Relaxed surfaces of LuGaO3 (P63cm)

Miller indices refer to the conventional cell with roughly a = 6.0 Å, c = 11.6 Å. A slab's termination, or an adsorbate's site, needn't be the most stable one. Unless it was free, the lattice is the bulk crystal's, which may come from another functional.

A (11-20) slab with OH added as an adsorbate (18 Ga, 1 H, 18 Lu and 55 O atoms, net moment 1 μB), relaxed in r2SCAN with the first 51 atoms held:
92
Lattice="10.2769 0 0 0 11.6147 0 0 0 23.4892" pbc="T T F"
O 0 1.499 6.365
O 3.315 4.931 6.5
O 6.962 4.931 6.5
O 3.532 1.361 6.552
O 6.745 1.361 6.552
O 0 5.059 6.63
Ga 0 3.269 6.834
Ga 3.423 3.153 6.851
Ga 6.854 3.153 6.851
Lu 5.138 0.077 7.537
Lu 1.681 0.616 7.544
Lu 8.596 0.616 7.544
Lu 1.74 6.225 7.544
Lu 8.537 6.225 7.544
Lu 5.138 5.666 7.588
O 1.713 8.588 7.597
O 8.564 8.588 7.597
O 5.138 9.41 7.641
O 1.707 2.982 7.749
O 8.57 2.982 7.749
O 5.138 3.39 7.766
O 0 10.906 8.207
Ga 0 8.948 8.345
O 3.633 7.021 8.376
O 6.644 7.021 8.376
Ga 3.418 8.992 8.365
Ga 6.859 8.992 8.365
O 3.207 10.943 8.512
O 7.069 10.943 8.512
O 0 6.955 8.667
O 5.138 1.259 9.36
O 1.871 5.067 9.451
O 8.406 5.067 9.451
O 1.551 1.283 9.615
O 8.726 1.283 9.615
Ga 1.715 3.186 9.686
Ga 5.138 3.165 9.704
Ga 8.562 3.186 9.686
O 5.138 5.05 9.73
O 3.422 8.742 10.389
O 6.855 8.742 10.389
O 0 9.274 10.375
Lu 3.419 0.476 10.503
Lu 6.858 0.476 10.503
Lu 0 5.78 10.516
Lu 3.419 6.284 10.487
Lu 6.858 6.284 10.487
Lu 0 11.587 10.473
O 3.422 2.935 10.6
O 6.855 2.935 10.6
O 0 3.466 10.614
Ga 5.143 8.971 11.312
Ga 8.586 8.956 11.295
O 5.154 10.878 11.269
O 1.543 7.092 11.381
O 8.715 7.077 11.38
Ga 1.734 8.995 11.351
O 8.385 10.828 11.407
O 5.141 7.049 11.626
O 1.83 10.898 11.567
O 10.098 1.153 12.443
O 3.202 5.103 12.437
O 7.08 5.127 12.488
O 3.656 1.226 12.588
Ga 0.057 3.131 12.589
Ga 3.416 3.174 12.596
Ga 6.796 3.165 12.579
O 6.823 1.196 12.713
O 10.266 5.087 12.78
O 8.767 8.962 13.203
O 5.039 9.195 13.202
O 8.564 3.094 13.342
O 5.127 3.573 13.334
O 1.804 8.754 13.291
O 1.721 2.754 13.354
Lu 5.122 5.858 13.434
Lu 5.119 11.477 13.413
Lu 1.74 0.415 13.486
Lu 1.706 6.407 13.454
Lu 8.598 6.519 13.462
Lu 8.536 11.428 13.454
Ga 0.122 9.021 14.174
O 3.528 7.055 14.435
O 6.75 7.131 14.434
Ga 3.5 8.953 14.364
O 3.285 10.812 14.444
O 0.117 10.817 14.469
Ga 6.345 8.886 14.61
O 6.865 10.628 14.562
O 0.028 7.251 14.653
O 4.886 8.922 15.866
H 4.787 8.046 16.255

A (11-20) slab with OH added as an adsorbate (18 Ga, 1 H, 18 Lu and 55 O atoms, net moment 1 μB), relaxed in r2SCAN with the first 51 atoms held:
92
Lattice="10.2769 0 0 0 11.6147 0 0 0 23.4892" pbc="T T F"
O 0 1.499 6.365
O 3.315 4.931 6.5
O 6.962 4.931 6.5
O 3.532 1.361 6.552
O 6.745 1.361 6.552
O 0 5.059 6.63
Ga 0 3.269 6.834
Ga 3.423 3.153 6.851
Ga 6.854 3.153 6.851
Lu 5.138 0.077 7.537
Lu 1.681 0.616 7.544
Lu 8.596 0.616 7.544
Lu 1.74 6.225 7.544
Lu 8.537 6.225 7.544
Lu 5.138 5.666 7.588
O 1.713 8.588 7.597
O 8.564 8.588 7.597
O 5.138 9.41 7.641
O 1.707 2.982 7.749
O 8.57 2.982 7.749
O 5.138 3.39 7.766
O 0 10.906 8.207
Ga 0 8.948 8.345
O 3.633 7.021 8.376
O 6.644 7.021 8.376
Ga 3.418 8.992 8.365
Ga 6.859 8.992 8.365
O 3.207 10.943 8.512
O 7.069 10.943 8.512
O 0 6.955 8.667
O 5.138 1.259 9.36
O 1.871 5.067 9.451
O 8.406 5.067 9.451
O 1.551 1.283 9.615
O 8.726 1.283 9.615
Ga 1.715 3.186 9.686
Ga 5.138 3.165 9.704
Ga 8.562 3.186 9.686
O 5.138 5.05 9.73
O 3.422 8.742 10.389
O 6.855 8.742 10.389
O 0 9.274 10.375
Lu 3.419 0.476 10.503
Lu 6.858 0.476 10.503
Lu 0 5.78 10.516
Lu 3.419 6.284 10.487
Lu 6.858 6.284 10.487
Lu 0 11.587 10.473
O 3.422 2.935 10.6
O 6.855 2.935 10.6
O 0 3.466 10.614
Ga 1.714 9.003 11.305
Ga 5.138 8.976 11.287
Ga 8.563 9.003 11.305
O 5.138 10.861 11.267
O 1.553 7.091 11.374
O 8.723 7.091 11.373
O 5.138 7.076 11.63
O 1.87 10.873 11.556
O 8.407 10.873 11.556
O 0 1.169 12.304
O 3.228 5.146 12.461
O 7.048 5.146 12.461
O 3.63 1.222 12.629
O 6.647 1.222 12.629
Ga 0 3.149 12.624
Ga 3.433 3.192 12.608
Ga 6.844 3.192 12.608
O 0 5.104 12.752
O 5.138 9.2 13.234
O 1.695 8.737 13.252
O 8.582 8.737 13.252
O 1.725 2.842 13.351
O 8.552 2.842 13.352
O 5.138 3.612 13.352
Lu 1.697 6.376 13.432
Lu 8.58 6.376 13.431
Lu 5.139 11.476 13.403
Lu 1.719 0.507 13.498
Lu 8.558 0.507 13.498
Lu 5.139 5.899 13.452
Ga 0 8.914 14.139
Ga 3.417 8.961 14.144
Ga 6.86 8.961 14.144
O 0 10.72 14.195
O 3.532 7.168 14.445
O 6.745 7.168 14.445
O 3.293 10.738 14.495
O 6.984 10.738 14.495
O 0 7.189 14.668
O 0.002 1.042 15.129
H 0.001 0.665 16.017

A (11-20) slab with OH added as an adsorbate (18 Ga, 1 H, 18 Lu and 55 O atoms, net moment 1 μB), relaxed in r2SCAN with the first 51 atoms held:
92
Lattice="10.2769 0 0 0 11.6147 0 0 0 23.4892" pbc="T T F"
O 0 1.499 6.365
O 3.315 4.931 6.5
O 6.962 4.931 6.5
O 3.532 1.361 6.552
O 6.745 1.361 6.552
O 0 5.059 6.63
Ga 0 3.269 6.834
Ga 3.423 3.153 6.851
Ga 6.854 3.153 6.851
Lu 5.138 0.077 7.537
Lu 1.681 0.616 7.544
Lu 8.596 0.616 7.544
Lu 1.74 6.225 7.544
Lu 8.537 6.225 7.544
Lu 5.138 5.666 7.588
O 1.713 8.588 7.597
O 8.564 8.588 7.597
O 5.138 9.41 7.641
O 1.707 2.982 7.749
O 8.57 2.982 7.749
O 5.138 3.39 7.766
O 0 10.906 8.207
Ga 0 8.948 8.345
O 3.633 7.021 8.376
O 6.644 7.021 8.376
Ga 3.418 8.992 8.365
Ga 6.859 8.992 8.365
O 3.207 10.943 8.512
O 7.069 10.943 8.512
O 0 6.955 8.667
O 5.138 1.259 9.36
O 1.871 5.067 9.451
O 8.406 5.067 9.451
O 1.551 1.283 9.615
O 8.726 1.283 9.615
Ga 1.715 3.186 9.686
Ga 5.138 3.165 9.704
Ga 8.562 3.186 9.686
O 5.138 5.05 9.73
O 3.422 8.742 10.389
O 6.855 8.742 10.389
O 0 9.274 10.375
Lu 3.419 0.476 10.503
Lu 6.858 0.476 10.503
Lu 0 5.78 10.516
Lu 3.419 6.284 10.487
Lu 6.858 6.284 10.487
Lu 0 11.587 10.473
O 3.422 2.935 10.6
O 6.855 2.935 10.6
O 0 3.466 10.614
Ga 1.714 8.995 11.306
Ga 5.154 8.964 11.321
Ga 8.542 8.999 11.342
O 5.133 10.848 11.272
O 1.551 7.093 11.373
O 8.73 7.106 11.392
O 1.872 10.88 11.54
O 8.416 10.885 11.545
O 5.134 7.074 11.635
O 0.026 1.167 12.304
O 7.078 5.109 12.424
O 3.192 5.127 12.466
O 3.629 1.216 12.605
O 6.65 1.203 12.606
Ga 0.017 3.163 12.641
Ga 3.413 3.195 12.62
Ga 6.866 3.196 12.612
O 0.007 5.096 12.779
O 1.701 8.806 13.248
O 5.143 3.581 13.339
O 8.495 8.823 13.302
O 5.202 9.22 13.295
Lu 1.746 0.411 13.447
Lu 8.588 0.463 13.414
O 1.719 2.775 13.4
O 8.574 2.779 13.371
Lu 5.146 5.865 13.448
Lu 1.678 6.439 13.442
Lu 8.579 6.417 13.449
Lu 5.11 11.491 13.383
Ga 3.437 8.962 14.147
Ga 10.239 9.083 14.162
Ga 6.833 8.895 14.339
O 10.269 10.882 14.346
O 6.726 7.042 14.364
O 3.534 7.17 14.417
O 3.315 10.745 14.485
O 6.971 10.953 14.457
O 10.267 7.31 14.604
O 6.959 9.265 16.147
H 6.935 10.196 16.393

A (11-20) slab (18 Ga, 18 Lu and 54 O atoms), relaxed in r2SCAN with the first 51 atoms held:
90
Lattice="10.2769 0 0 0 11.6147 0 0 0 23.4892" pbc="T T F"
O 0 1.499 6.365
O 3.315 4.931 6.5
O 6.962 4.931 6.5
O 3.532 1.361 6.552
O 6.745 1.361 6.552
O 0 5.059 6.63
Ga 0 3.269 6.834
Ga 3.423 3.153 6.851
Ga 6.854 3.153 6.851
Lu 5.138 0.077 7.537
Lu 1.681 0.616 7.544
Lu 8.596 0.616 7.544
Lu 1.74 6.225 7.544
Lu 8.537 6.225 7.544
Lu 5.138 5.666 7.588
O 1.713 8.588 7.597
O 8.564 8.588 7.597
O 5.138 9.41 7.641
O 1.707 2.982 7.749
O 8.57 2.982 7.749
O 5.138 3.39 7.766
O 0 10.906 8.207
Ga 0 8.948 8.345
O 3.633 7.021 8.376
O 6.644 7.021 8.376
Ga 3.418 8.992 8.365
Ga 6.859 8.992 8.365
O 3.207 10.943 8.512
O 7.069 10.943 8.512
O 0 6.955 8.667
O 5.138 1.259 9.36
O 1.871 5.067 9.451
O 8.406 5.067 9.451
O 1.551 1.283 9.615
O 8.726 1.283 9.615
Ga 1.715 3.186 9.686
Ga 5.138 3.165 9.704
Ga 8.562 3.186 9.686
O 5.138 5.05 9.73
O 3.422 8.742 10.389
O 6.855 8.742 10.389
O 0 9.274 10.375
Lu 3.419 0.476 10.503
Lu 6.858 0.476 10.503
Lu 0 5.78 10.516
Lu 3.419 6.284 10.487
Lu 6.858 6.284 10.487
Lu 0 11.587 10.473
O 3.422 2.935 10.6
O 6.855 2.935 10.6
O 0 3.466 10.614
Ga 1.716 8.994 11.305
Ga 5.138 8.972 11.287
Ga 8.562 8.994 11.304
O 5.139 10.857 11.26
O 1.551 7.09 11.375
O 8.726 7.09 11.374
O 1.871 10.874 11.539
O 8.406 10.875 11.538
O 5.139 7.067 11.63
O 0.001 1.147 12.322
O 3.208 5.136 12.478
O 7.07 5.136 12.478
O 3.633 1.214 12.614
O 6.644 1.214 12.615
Ga 0.002 3.14 12.644
Ga 3.418 3.184 12.625
Ga 6.859 3.184 12.625
O 0.001 5.099 12.782
O 1.708 8.79 13.241
O 8.571 8.79 13.24
O 5.139 9.197 13.225
O 5.139 3.603 13.348
Lu 1.741 0.417 13.446
Lu 8.537 0.418 13.445
O 1.713 2.78 13.392
O 8.566 2.781 13.392
Lu 1.682 6.424 13.445
Lu 8.596 6.424 13.445
Lu 5.138 11.474 13.402
Lu 5.139 5.885 13.453
Ga 3.424 8.961 14.141
Ga 6.856 8.961 14.139
Ga 0 9.077 14.157
O 3.533 7.169 14.438
O 6.747 7.17 14.438
O 0 10.866 14.361
O 3.315 10.738 14.492
O 6.963 10.739 14.491
O 0 7.306 14.627

A (11-20) slab (18 Ga, 18 Lu and 54 O atoms), relaxed in HSE06+D4 with the first 51 atoms held:
90
Lattice="10.2769 0 0 0 11.6147 0 0 0 23.4892" pbc="T T F"
O 0 1.499 6.365
O 3.315 4.931 6.5
O 6.962 4.931 6.5
O 3.532 1.361 6.552
O 6.745 1.361 6.552
O 0 5.059 6.63
Ga 0 3.269 6.834
Ga 3.423 3.153 6.851
Ga 6.854 3.153 6.851
Lu 5.138 0.077 7.537
Lu 1.681 0.616 7.544
Lu 8.596 0.616 7.544
Lu 1.74 6.225 7.544
Lu 8.537 6.225 7.544
Lu 5.138 5.666 7.588
O 1.713 8.588 7.597
O 8.564 8.588 7.597
O 5.138 9.41 7.641
O 1.707 2.982 7.749
O 8.57 2.982 7.749
O 5.138 3.39 7.766
O 0 10.906 8.207
Ga 0 8.948 8.345
O 3.633 7.021 8.376
O 6.644 7.021 8.376
Ga 3.418 8.992 8.365
Ga 6.859 8.992 8.365
O 3.207 10.943 8.512
O 7.069 10.943 8.512
O 0 6.955 8.667
O 5.138 1.259 9.36
O 1.871 5.067 9.451
O 8.406 5.067 9.451
O 1.551 1.283 9.615
O 8.726 1.283 9.615
Ga 1.715 3.186 9.686
Ga 5.138 3.165 9.704
Ga 8.562 3.186 9.686
O 5.138 5.05 9.73
O 3.422 8.742 10.389
O 6.855 8.742 10.389
O 0 9.274 10.375
Lu 3.419 0.476 10.503
Lu 6.858 0.476 10.503
Lu 0 5.78 10.516
Lu 3.419 6.284 10.487
Lu 6.858 6.284 10.487
Lu 0 11.587 10.473
O 3.422 2.935 10.6
O 6.855 2.935 10.6
O 0 3.466 10.614
O 5.138 10.857 11.25
Ga 1.715 8.993 11.289
Ga 5.138 8.974 11.271
Ga 8.562 8.993 11.289
O 1.553 7.092 11.364
O 8.724 7.092 11.364
O 1.869 10.872 11.527
O 8.407 10.872 11.527
O 5.138 7.071 11.618
O 0 1.145 12.317
O 3.21 5.14 12.468
O 7.067 5.14 12.468
O 3.631 1.21 12.605
O 6.646 1.21 12.605
Ga 0 3.14 12.62
Ga 3.418 3.186 12.602
Ga 6.859 3.186 12.602
O 0 5.102 12.768
O 1.707 8.794 13.216
O 8.57 8.794 13.216
O 5.138 9.197 13.199
O 5.138 3.598 13.317
Lu 1.74 0.416 13.433
Lu 8.537 0.416 13.433
O 1.713 2.788 13.36
O 8.564 2.788 13.36
Lu 5.138 5.886 13.439
Lu 1.682 6.423 13.432
Lu 8.595 6.423 13.432
Lu 5.138 11.473 13.39
Ga 3.423 8.961 14.104
Ga 6.854 8.961 14.104
Ga 0 9.078 14.121
O 0 10.861 14.343
O 3.53 7.177 14.416
O 6.747 7.177 14.416
O 3.317 10.731 14.471
O 6.96 10.731 14.471
O 0 7.316 14.6

A (11-20) slab with OH added as an adsorbate (18 Ga, 1 H, 18 Lu and 55 O atoms, net moment 1 μB), relaxed in HSE06+D4 with the first 51 atoms held:
92
Lattice="10.2769 0 0 0 11.6147 0 0 0 23.4892" pbc="T T F"
O 0 1.499 6.365
O 3.315 4.931 6.5
O 6.962 4.931 6.5
O 3.532 1.361 6.552
O 6.745 1.361 6.552
O 0 5.059 6.63
Ga 0 3.269 6.834
Ga 3.423 3.153 6.851
Ga 6.854 3.153 6.851
Lu 5.138 0.077 7.537
Lu 1.681 0.616 7.544
Lu 8.596 0.616 7.544
Lu 1.74 6.225 7.544
Lu 8.537 6.225 7.544
Lu 5.138 5.666 7.588
O 1.713 8.588 7.597
O 8.564 8.588 7.597
O 5.138 9.41 7.641
O 1.707 2.982 7.749
O 8.57 2.982 7.749
O 5.138 3.39 7.766
O 0 10.906 8.207
Ga 0 8.948 8.345
O 3.633 7.021 8.376
O 6.644 7.021 8.376
Ga 3.418 8.992 8.365
Ga 6.859 8.992 8.365
O 3.207 10.943 8.512
O 7.069 10.943 8.512
O 0 6.955 8.667
O 5.138 1.259 9.36
O 1.871 5.067 9.451
O 8.406 5.067 9.451
O 1.551 1.283 9.615
O 8.726 1.283 9.615
Ga 1.715 3.186 9.686
Ga 5.138 3.165 9.704
Ga 8.562 3.186 9.686
O 5.138 5.05 9.73
O 3.422 8.742 10.389
O 6.855 8.742 10.389
O 0 9.274 10.375
Lu 3.419 0.476 10.503
Lu 6.858 0.476 10.503
Lu 0 5.78 10.516
Lu 3.419 6.284 10.487
Lu 6.858 6.284 10.487
Lu 0 11.587 10.473
O 3.422 2.935 10.6
O 6.855 2.935 10.6
O 0 3.466 10.614
Ga 1.734 8.993 11.335
Ga 5.143 8.973 11.298
Ga 8.586 8.956 11.283
O 5.155 10.879 11.26
O 1.544 7.092 11.371
O 8.713 7.076 11.37
O 8.387 10.828 11.397
O 5.141 7.052 11.615
O 1.829 10.895 11.555
O 10.096 1.163 12.44
O 3.205 5.104 12.428
O 7.078 5.117 12.481
O 3.653 1.226 12.579
Ga 0.07 3.129 12.571
Ga 3.416 3.176 12.58
Ga 6.78 3.167 12.562
O 6.829 1.206 12.705
O 10.262 5.079 12.768
O 8.771 8.96 13.181
O 5.038 9.198 13.18
O 1.726 2.761 13.337
O 5.12 3.569 13.318
O 1.801 8.755 13.267
O 8.563 3.104 13.352
Lu 5.121 5.86 13.42
Lu 1.705 6.403 13.441
Lu 8.597 6.518 13.448
Lu 8.538 11.426 13.441
Lu 5.119 11.482 13.402
Lu 1.739 0.415 13.473
Ga 0.122 9.019 14.139
Ga 3.496 8.955 14.324
O 3.525 7.065 14.412
O 6.751 7.136 14.411
O 0.117 10.81 14.449
O 3.283 10.805 14.42
O 6.865 10.621 14.537
O 0.029 7.256 14.63
Ga 6.338 8.885 14.582
O 4.886 8.92 15.836
H 4.777 8.047 16.223
